Relaxed structures from a DFT study of one Ir atom on free-standing pristine monolayer 1T-ZrS2

They can include metastable forms and reference structures, such as a clean host or a free molecule. Learned potentials proposed many of the starting structures, and made any amorphous part.

A slab (IrS32Zr16, net moment 3 μB), relaxed in r2SCAN+rVV10:
49
Lattice="14.7135 0 0 -7.3568 12.7423 0 0 0 17" pbc="T T F"
S 6.431 12.212 6.775
S 0.913 2.644 6.881
S 8.285 2.649 6.858
S 4.593 2.654 6.872
S 11.965 2.652 6.873
S -0.921 5.839 6.881
S 2.751 5.842 6.87
S 10.121 5.846 6.876
S 6.435 5.852 6.861
S -2.763 9.029 6.881
S 0.914 9.025 6.879
S 4.588 9.039 6.87
S 8.274 9.037 6.873
S -4.613 12.216 6.88
S -0.924 12.206 6.872
S 2.764 12.198 6.869
Zr 2.761 1.596 8.305
Zr 6.433 1.584 8.312
Zr 10.118 1.591 8.279
Zr 13.794 1.562 8.301
Zr 0.911 4.777 8.318
Zr 4.583 4.784 8.315
Zr 8.275 4.781 8.303
Zr 11.95 4.773 8.319
Zr -0.924 7.964 8.319
Zr 2.759 7.964 8.312
Zr 6.437 7.968 8.283
Zr 10.108 7.969 8.319
Zr -2.768 11.148 8.319
Zr 0.917 11.153 8.312
Zr 4.609 11.157 8.321
Zr 8.243 11.17 8.291
S 8.267 0.538 9.744
S 6.443 3.72 9.738
S 10.106 3.711 9.746
S 4.594 6.891 9.744
S 8.267 6.9 9.747
S -4.621 10.1 9.749
S 4.612 0.532 9.751
S 11.856 0.562 9.831
S -0.921 3.697 9.752
S 2.766 3.735 9.75
S -2.764 6.902 9.756
S 0.918 6.903 9.755
S 6.406 9.978 9.84
S -0.922 10.09 9.755
S 2.767 10.094 9.756
S 1.056 0.619 9.894
Ir 6.48 12.229 10.225

A slab (IrS32Zr16, net moment 3 μB), relaxed in r2SCAN+rVV10:
49
Lattice="14.7135 0 0 -7.3568 12.7423 0 0 0 17" pbc="T T F"
S 8.275 8.793 6.553
S -4.438 12.384 6.664
S 6.273 12.383 6.663
S 6.435 5.771 6.843
S 10.113 5.772 6.843
S -2.746 9.009 6.791
S 0.917 9.031 6.839
S 4.58 9.009 6.79
S 8.274 2.606 6.929
S -0.9 5.777 6.873
S 2.735 5.777 6.873
S -0.879 12.247 6.861
S 2.713 12.247 6.861
S 4.532 2.582 7.024
S 12.016 2.582 7.023
S 0.918 2.509 7.068
Zr 8.275 11.138 7.439
Zr -0.919 7.933 8.25
Zr 2.753 7.934 8.249
Zr 6.439 7.938 8.202
Zr 10.109 7.939 8.203
Zr -2.742 11.147 8.182
Zr 4.577 11.147 8.18
Zr 4.589 4.727 8.319
Zr 11.958 4.727 8.318
Zr 8.274 4.769 8.31
Zr 0.917 11.135 8.333
Zr 6.432 1.587 8.387
Zr 10.116 1.587 8.387
Zr 0.917 4.74 8.367
Zr 2.694 1.486 8.6
Zr 13.854 1.485 8.598
S -4.772 10.17 9.479
S 6.606 10.17 9.479
S -2.802 6.95 9.684
S 0.917 6.922 9.729
S 8.274 6.939 9.68
S 4.636 6.951 9.684
S -0.964 10.064 9.687
S 2.8 10.064 9.687
S 4.633 0.394 9.816
S 11.915 0.394 9.815
S 8.275 0.483 9.812
S 6.448 3.722 9.789
S 10.101 3.722 9.788
S -0.959 3.793 9.831
S 2.793 3.794 9.832
Ir -6.44 11.868 9.823
S 0.916 1.247 10.447

A slab (IrS32Zr16, net moment 3 μB), relaxed in r2SCAN+rVV10:
49
Lattice="14.7135 0 0 -7.3568 12.7423 0 0 0 17" pbc="T T F"
S -4.362 12.35 6.745
S 8.343 8.772 6.78
S 6.231 12.416 6.779
S -0.919 5.837 7.014
S 2.773 5.828 7.033
S 6.433 5.805 7.048
S 10.092 5.78 7.049
S 0.916 9.049 7.034
S 4.611 9.036 7.011
S 0.93 2.582 7.07
S 4.557 2.634 7.131
S 8.243 2.629 7.088
S 11.905 2.656 7.071
S -2.805 9.071 7.053
S -0.959 12.191 7.128
S 2.721 12.229 7.055
Zr 8.253 11.155 7.419
Zr 0.925 4.784 8.447
Zr 6.451 7.935 8.424
Zr -0.918 7.974 8.442
Zr 2.765 7.967 8.446
Zr 4.565 11.172 8.425
Zr 6.387 1.565 8.511
Zr 10.076 1.588 8.534
Zr 13.771 1.61 8.498
Zr 4.574 4.719 8.522
Zr 8.254 4.754 8.521
Zr 11.951 4.76 8.466
Zr 10.14 7.906 8.454
Zr 0.845 11.157 8.526
Zr 2.645 1.465 8.61
Zr -2.949 11.13 8.597
S 6.766 10.283 9.553
Ir -5.815 11.558 9.747
S 11.966 0.482 9.916
S 2.725 3.738 9.936
S -0.935 3.756 9.897
S -2.747 6.882 9.885
S 0.923 6.907 9.887
S 8.25 6.931 9.899
S 4.634 6.958 9.887
S -0.936 10.048 9.931
S 2.817 10.09 9.891
S 4.57 0.511 10.01
S 8.26 0.522 9.976
S 6.423 3.712 9.969
S 10.111 3.717 9.953
S -4.394 9.8 10.19
S 0.785 0.927 10.255

A slab (IrS32Zr16, net moment 3 μB), relaxed in r2SCAN+rVV10:
49
Lattice="14.7135 0 0 -7.3568 12.7423 0 0 0 17" pbc="T T F"
S 11.74 2.779 6.553
S 1.137 2.718 6.663
S 6.493 11.992 6.663
S 8.205 2.697 6.843
S -0.938 5.869 6.793
S 10.043 5.881 6.844
S 0.911 9.029 6.841
S 2.723 12.213 6.79
S 2.798 5.867 6.863
S 6.383 5.871 6.93
S 4.593 8.977 6.861
S -2.814 9.082 6.874
S -0.997 12.231 6.873
S 4.493 2.642 7.024
S 8.234 9.125 7.024
S -4.737 12.292 7.067
Zr 13.772 1.606 7.438
Zr 10.083 1.616 8.201
Zr 0.913 4.801 8.184
Zr 11.918 4.795 8.203
Zr 4.574 11.142 8.18
Zr 6.38 1.62 8.319
Zr 8.257 4.79 8.314
Zr -0.955 7.989 8.253
Zr 2.736 7.976 8.337
Zr 10.062 8.002 8.32
Zr 0.88 11.167 8.25
Zr 4.579 4.786 8.387
Zr 6.422 7.978 8.384
Zr -2.804 11.175 8.363
Zr 2.627 1.599 8.598
Zr 8.201 11.266 8.602
S 12.099 0.646 9.478
S -0.948 3.533 9.48
S 8.326 0.549 9.684
S 10.135 3.704 9.681
S -2.751 6.85 9.685
S 0.865 6.883 9.69
S -0.916 10.086 9.73
S 2.748 10.144 9.687
S 4.671 0.531 9.83
Ir -0.312 1.238 9.823
S 6.435 3.731 9.789
S 2.647 3.824 9.816
S 4.545 6.932 9.813
S 8.262 6.896 9.789
S -4.562 10.027 9.831
S 6.286 10.13 9.814
S 1.529 0.184 10.447

A slab (IrS32Zr16, net moment 3 μB), relaxed in r2SCAN+rVV10:
49
Lattice="14.7135 0 0 -7.3568 12.7423 0 0 0 17" pbc="T T F"
S 0.923 2.615 6.775
S 4.588 2.597 6.869
S 8.276 2.605 6.873
S 11.963 2.614 6.874
S -0.911 5.791 6.872
S 2.739 5.798 6.866
S 6.424 5.791 6.853
S 10.12 5.792 6.865
S -2.757 8.987 6.864
S 0.918 8.986 6.875
S 4.591 8.99 6.871
S 8.273 8.99 6.864
S -4.6 12.183 6.875
S -0.921 12.169 6.878
S 2.761 12.172 6.879
S 6.442 12.178 6.873
Zr 10.119 1.55 8.319
Zr -0.888 1.57 8.28
Zr 2.737 1.558 8.317
Zr 6.433 1.557 8.314
Zr 0.914 4.717 8.315
Zr 4.591 4.733 8.268
Zr 8.278 4.732 8.304
Zr 11.953 4.733 8.295
Zr -0.92 7.92 8.307
Zr 2.761 7.919 8.309
Zr 6.433 7.925 8.305
Zr 10.128 7.929 8.31
Zr -2.762 11.11 8.313
Zr 0.916 11.108 8.316
Zr 4.598 11.114 8.318
Zr 8.272 11.106 8.291
S 11.977 0.502 9.745
S 6.433 3.684 9.741
S 10.108 3.678 9.748
S -2.771 6.878 9.741
S 4.603 6.856 9.739
S 8.268 6.856 9.735
S -4.591 10.027 9.742
S 6.435 10.038 9.747
S 4.583 0.495 9.755
S 8.275 0.49 9.754
S 2.83 3.722 9.821
S 0.917 6.847 9.751
S -0.921 10.045 9.752
S 2.759 10.044 9.752
S 0.944 0.343 9.871
S -1.027 3.77 9.866
Ir 0.883 2.586 10.225

A slab (IrS32Zr16, net moment 3 μB), relaxed in r2SCAN+rVV10:
49
Lattice="14.7135 0 0 -7.3568 12.7423 0 0 0 17" pbc="T T F"
S 1.269 2.769 6.691
S 11.617 2.763 6.688
S -0.918 5.874 6.867
S 2.839 5.894 6.975
S 10.028 5.891 6.966
S -2.813 9.061 6.995
S 0.97 9.061 6.997
S 4.608 2.63 7.102
S 8.244 2.632 7.085
S 6.429 5.837 7.062
S 4.614 9.078 7.15
S -4.721 12.183 7.143
S -0.926 12.206 7.054
S 2.873 12.179 7.134
S 8.256 9.079 7.151
S 6.436 12.12 7.176
Zr -0.91 1.972 7.429
Zr 0.974 4.881 8.318
Zr 11.893 4.869 8.306
Zr -0.925 7.996 8.317
Zr 2.687 1.57 8.521
Zr 6.422 1.592 8.522
Zr 10.138 1.575 8.491
Zr 4.6 4.763 8.492
Zr 8.263 4.767 8.483
Zr 2.802 8.004 8.503
Zr 6.432 7.954 8.521
Zr 10.071 7.999 8.497
Zr -2.765 11.155 8.482
Zr 0.921 11.151 8.475
Zr -6.455 11.181 8.78
Zr 4.622 11.192 8.777
S -0.922 3.515 9.429
Ir 13.832 0.54 9.462
S 10.206 3.751 9.846
S -2.704 6.856 9.81
S 0.859 6.864 9.817
S 4.596 0.521 9.924
S 8.279 0.528 9.915
S 2.658 3.756 9.862
S 8.302 6.862 9.948
S -0.921 10.039 9.874
S 6.435 3.73 9.951
S 4.567 6.867 9.953
S -4.5 10.018 10.009
S 2.661 10.033 10.006
S 6.432 9.932 10.106
S 1.267 0.426 10.312
S 11.651 0.46 10.259

A slab (IrS32Zr16, net moment 3 μB), relaxed in r2SCAN+rVV10:
49
Lattice="14.7135 0 0 -7.3568 12.7423 0 0 0 17" pbc="T T F"
S 6.218 12.345 6.443
S 11.556 2.973 6.509
S 1.204 2.759 6.793
S -0.931 5.955 6.831
S 0.959 9.046 6.947
S 2.753 12.211 6.888
S 2.893 5.878 6.972
S 8.154 2.675 7.055
S 9.946 5.965 7.091
S 4.795 8.912 7.06
S 4.512 2.559 7.242
S 6.446 5.839 7.221
S -2.889 9.133 7.201
S -1.073 12.182 7.168
Zr -1.099 2.002 7.351
S 8.321 9.159 7.615
S -5.215 12.099 7.601
Zr 10.05 1.645 8.241
Zr 0.937 4.835 8.239
Zr 4.725 11.19 8.175
Zr -2.802 4.881 8.277
Zr -0.904 7.975 8.354
Zr 2.777 7.998 8.431
Zr 0.989 11.164 8.392
Ir 14.699 0.002 8.505
Zr 6.371 1.58 8.616
Zr 4.58 4.748 8.57
Zr 8.26 4.763 8.653
Zr 10.155 7.859 8.739
Zr 2.627 1.555 8.824
Zr 6.421 7.909 8.769
Zr -2.679 11.091 8.784
S 12.54 0.654 9.402
S -0.962 3.581 9.393
Zr 8.457 10.749 9.649
S 8.428 0.559 9.845
S 10.243 3.615 9.817
S 0.912 6.906 9.784
S 2.844 10.182 9.765
S 2.559 3.831 9.943
S -2.59 6.78 9.921
S 4.463 6.865 10.03
S -0.791 10.063 9.962
S 4.593 0.535 10.115
S 6.394 3.697 10.062
S 8.282 6.79 10.178
S 6.151 9.991 10.205
S -4.206 9.776 10.505
S 1.12 0.407 10.557

A slab (IrS32Zr16, net moment 3 μB), relaxed in r2SCAN+rVV10:
49
Lattice="14.7135 0 0 -7.3568 12.7423 0 0 0 17" pbc="T T F"
S 6.435 11.965 6.737
S 1.158 2.718 6.83
S 11.712 2.717 6.831
S 6.435 5.796 7.025
S -0.922 12.189 7.028
S -4.594 12.252 7.011
S 2.75 12.253 7.012
S 4.662 2.74 7.058
S 8.209 2.74 7.059
S -0.922 5.764 7.125
S 2.767 5.828 7.143
S 10.103 5.828 7.143
S -2.786 8.966 7.09
S 0.942 8.966 7.091
S 4.631 9.087 7.234
S 8.239 9.086 7.234
Zr 13.792 1.593 7.513
Zr 2.855 1.57 8.446
Zr 10.015 1.57 8.448
Zr 6.435 7.745 8.396
Zr 6.435 1.566 8.476
Zr 0.97 4.744 8.523
Zr 11.899 4.744 8.524
Zr -0.922 7.918 8.518
Zr -2.737 11.1 8.478
Zr 0.894 11.1 8.479
Zr -6.429 11.343 8.537
Zr 4.586 11.342 8.538
Zr 4.58 4.732 8.613
Zr 8.29 4.732 8.614
Zr 2.797 8 8.61
Zr 10.073 8 8.61
S -0.922 3.165 9.643
S 4.636 0.509 9.91
S 8.233 0.509 9.91
Ir 13.792 0.684 9.859
S 2.746 3.698 9.991
S 6.435 3.661 10
S 10.124 3.698 9.992
S -2.743 6.817 9.977
S 0.899 6.817 9.977
S 4.658 6.92 10.007
S 8.212 6.921 10.007
S -4.588 10.123 9.954
S -0.922 10.063 9.955
S 2.744 10.123 9.955
S 1.374 0.522 10.193
S 11.496 0.521 10.195
S 6.435 11.062 10.263

A slab (IrS32Zr16, net moment 3 μB), relaxed in r2SCAN+rVV10:
49
Lattice="14.7135 0 0 -7.3568 12.7423 0 0 0 17" pbc="T T F"
S 6.435 11.978 6.553
S 1.08 2.827 6.662
S 11.791 2.827 6.663
S 4.596 8.956 6.843
S 8.273 8.957 6.843
S -4.585 12.194 6.79
S -0.922 12.216 6.838
S 2.741 12.194 6.789
S 4.639 2.691 6.86
S 8.23 2.69 6.86
S 6.435 5.792 6.929
S -2.739 8.962 6.873
S 0.895 8.963 6.873
S 2.692 5.768 7.023
S 10.177 5.768 7.023
S -0.922 5.694 7.068
Zr 13.793 1.582 7.438
Zr 2.775 1.59 8.18
Zr 10.094 1.589 8.178
Zr -2.759 11.121 8.25
Zr 0.913 11.119 8.249
Zr 4.598 11.124 8.201
Zr 8.268 11.124 8.201
Zr 6.436 1.579 8.332
Zr 2.749 7.912 8.318
Zr 10.118 7.914 8.318
Zr 6.433 7.954 8.312
Zr 4.593 4.771 8.386
Zr 8.278 4.773 8.385
Zr -0.923 7.925 8.366
Zr 0.855 4.672 8.599
Zr 12.015 4.67 8.6
S 0.746 0.614 9.478
S 12.126 0.614 9.477
S 4.553 0.507 9.686
S 8.317 0.507 9.685
S -4.641 10.135 9.684
S -0.922 10.107 9.729
S 2.797 10.136 9.683
S 6.435 10.125 9.679
Ir -0.923 2.312 9.823
S 2.794 3.578 9.814
S 10.076 3.578 9.814
S 6.435 3.668 9.811
S 4.608 6.907 9.789
S 8.262 6.907 9.789
S -2.798 6.979 9.83
S 0.954 6.979 9.831
S -0.922 4.432 10.447

A slab (IrS32Zr16, net moment 3 μB), relaxed in r2SCAN+rVV10:
49
Lattice="14.7135 0 0 -7.3568 12.7423 0 0 0 17" pbc="T T F"
S 4.831 2.853 6.702
S -4.709 11.812 6.702
S -0.924 12.149 6.878
S 8.329 2.656 6.982
S -2.79 8.882 6.981
S 0.89 8.918 7.006
S 2.781 12.193 7.006
S 2.639 5.707 7.149
S 6.392 5.826 7.106
S 10.079 5.796 7.073
S 4.559 8.983 7.065
S 8.21 8.975 7.106
S 6.436 12.284 7.15
S 11.975 2.6 7.161
S 0.806 2.656 7.186
S -0.918 5.752 7.161
Zr 3.052 1.358 7.44
Zr 6.517 1.548 8.323
Zr -2.737 11.006 8.323
Zr 0.915 11.087 8.328
Zr 10.136 1.567 8.509
Zr 4.522 4.701 8.519
Zr 8.234 4.746 8.498
Zr 11.91 4.739 8.535
Zr -0.943 7.862 8.509
Zr 2.728 7.912 8.489
Zr 6.404 7.918 8.536
Zr 10.066 7.919 8.497
Zr 4.57 11.105 8.489
Zr 8.249 11.157 8.52
Zr 13.801 1.547 8.789
Zr 0.906 4.698 8.788
S 4.39 0.586 9.44
Ir 1.811 2.074 9.472
S 8.177 0.457 9.824
S -0.961 10.113 9.824
S 6.387 3.569 9.866
S 4.555 6.858 9.931
S 6.398 10.049 9.931
S -4.552 10.107 9.865
S 2.682 10.067 9.884
S 11.817 0.432 10.018
S 10.035 3.665 9.961
S 8.255 6.85 9.963
S -2.812 6.901 9.961
S 0.88 6.973 10.018
S -1.089 3.749 10.117
S 0.644 0.248 10.298
S 2.81 3.997 10.297

A slab (IrS32Zr16, net moment 3 μB), relaxed in r2SCAN+rVV10:
49
Lattice="14.7135 0 0 -7.3568 12.7423 0 0 0 17" pbc="T T F"
S 1.185 2.875 6.696
S 6.365 11.875 6.719
S -4.448 12.112 6.885
S 4.719 2.686 6.984
S 8.295 8.891 6.985
S -2.726 8.962 7.038
S 0.924 9.014 7.039
S -0.856 12.196 7.042
S -0.986 5.753 7.134
S 2.78 5.814 7.07
S 6.495 5.795 7.118
S 4.621 9.008 7.075
S 2.791 12.292 7.143
S 8.358 2.661 7.18
S 10.137 5.749 7.177
Ir 0.017 1.058 7.532
S 12.144 2.533 7.563
Zr 2.736 1.573 8.215
Zr -6.441 11.167 8.214
Zr 6.398 1.552 8.494
Zr 0.925 4.699 8.479
Zr 4.606 4.758 8.513
Zr -0.889 7.941 8.5
Zr 2.771 7.94 8.467
Zr 6.451 7.949 8.515
Zr -4.594 8 8.491
Zr -2.732 11.121 8.466
Zr 0.944 11.116 8.508
Zr 4.652 11.153 8.494
Zr 10.019 1.57 8.684
Zr 8.26 4.773 8.673
Zr -2.802 4.857 8.678
Zr 13.485 1.766 9.564
S 1.014 0.464 9.818
S 4.558 0.519 9.841
S -4.618 10.11 9.84
S 2.739 3.577 9.852
S 0.964 6.885 9.893
S 4.617 6.877 9.937
S 2.782 10.034 9.901
S -0.903 10.063 9.928
S 6.54 10.153 9.856
S 8.205 0.464 10.024
S 6.397 3.668 9.997
S 8.288 6.944 9.995
S -2.747 6.981 10.019
S 10.102 3.715 10.126
S 11.705 0.27 10.304
S -0.827 4.054 10.302

A slab (IrS32Zr16, net moment 3 μB), relaxed in r2SCAN+rVV10:
49
Lattice="14.7135 0 0 -7.3568 12.7423 0 0 0 17" pbc="T T F"
S -4.287 12.308 6.708
S 6.095 12.314 6.701
S 0.908 2.821 6.885
S 4.684 2.727 6.983
S 11.846 2.73 6.983
S -0.96 5.889 7.04
S 2.775 5.889 7.039
S 0.908 9.023 7.039
S 8.263 2.714 7.116
S -2.866 8.999 7.137
S 4.683 9 7.135
S -0.934 12.229 7.071
S 2.75 12.229 7.07
S 6.483 5.892 7.176
S 10.047 5.893 7.176
Ir -6.455 12.218 7.528
S 8.264 9.237 7.559
Zr 2.726 1.568 8.213
Zr 13.802 1.569 8.214
Zr 6.423 1.6 8.514
Zr 10.107 1.598 8.51
Zr -2.728 4.752 8.494
Zr 0.908 4.801 8.467
Zr 4.541 4.752 8.489
Zr -0.924 7.987 8.504
Zr 2.741 7.99 8.503
Zr -2.815 11.181 8.484
Zr 0.908 11.158 8.467
Zr 4.638 11.183 8.481
Zr 8.266 4.757 8.671
Zr 6.367 7.876 8.678
Zr 10.162 7.879 8.678
Zr 8.263 10.784 9.557
S 0.908 0.635 9.816
S -0.912 3.675 9.841
S 2.728 3.675 9.84
S 8.266 0.547 9.936
S 4.467 0.572 9.853
S 12.061 0.572 9.852
S 0.909 6.916 9.928
S -0.909 10.122 9.898
S 2.728 10.123 9.895
S 6.373 3.693 9.994
S 10.155 3.692 9.994
S -2.687 6.862 10.02
S 4.503 6.86 10.019
S 8.264 6.878 10.122
S -4.268 9.988 10.299
S 6.082 9.988 10.299
